Relaxed surfaces of In2VTe4 (P-3m1)

Miller indices refer to the conventional cell with roughly a = 4.4 Å, c = 14.9 Å. A slab's termination, or an adsorbate's site, needn't be the most stable one. Unless it was free, the lattice is the bulk crystal's, which may come from another functional.

A (0001) slab (4 In, 8 Te and 2 V atoms), relaxed in r2SCAN+rVV10:
14
Lattice="4.3224 0 0 -2.1612 3.7433 0 0 0 39.6866" pbc="T T F"
Te 0 2.496 7.281
In 2.161 1.248 8.633
Te 2.161 1.248 11.364
V 0 0 12.716
Te 0 2.496 14.068
In 0 2.496 16.798
Te 2.161 1.248 18.151
Te 0 2.496 21.535
In 2.161 1.248 22.889
Te 2.161 1.248 25.619
V 0 0 26.971
Te 0 2.496 28.323
In 0 2.496 31.053
Te 2.161 1.248 32.406
